Relaxed crystal structures

ZnCN2 (P42/mmc), relaxed in PBEsol:
{"group": "P4_2/mmc", "cell": {"a": 3.323, "c": 9.272}, "sites": [["Zn", "2e", 0, 0, 0.25], ["C", "2c", 0, 0.5, 0], ["N", "4i", 0, 0.5, 0.1325]]}

BaCN2 (P63/mmc), relaxed in PBEsol:
{"group": "P6_3/mmc", "cell": {"a": 4.074, "c": 10.773}, "sites": [["Ba", "2c", "1/3", "2/3", 0.25], ["C", "2a", 0, 0, 0], ["N", "4e", 0, 0, 0.1147]]}

BaCN2 (R-3m), relaxed in PBEsol:
{"group": "R-3m", "cell": {"a": 4.256, "c": 15.225}, "sites": [["Ba", "3a", 0, 0, 0], ["C", "3b", 0, 0, 0.5], ["N", "6c", 0, 0, 0.4187]]}

BaCN2 (P63/mmc), relaxed in PBEsol:
{"group": "P6_3/mmc", "cell": {"a": 4.243, "c": 10.217}, "sites": [["Ba", "2a", 0, 0, 0], ["C", "2c", "1/3", "2/3", 0.25], ["N", "4f", "1/3", "2/3", 0.1288]]}

BaCN2 (R-3m), relaxed in PBEsol:
{"group": "R-3m", "cell": {"a": 5.27, "c": 7.9}, "sites": [["Ba", "3a", 0, 0, 0], ["C", "3b", 0, 0, 0.5], ["N", "6c", 0, 0, 0.3433]]}

BaCN2 (R3m), relaxed in r2SCAN:
{"group": "R3m", "cell": {"a": 4.203, "c": 31.808}, "sites": [["Ba", "3a", 0, 0, 0], ["Ba", "3a", 0, 0, 0.8331], ["C", "3a", 0, 0, 0.4151], ["C", "3a", 0, 0, 0.5848], ["N", "3a", 0, 0, 0.3764], ["N", "3a", 0, 0, 0.4538], ["N", "3a", 0, 0, 0.546], ["N", "3a", 0, 0, 0.6234]]}
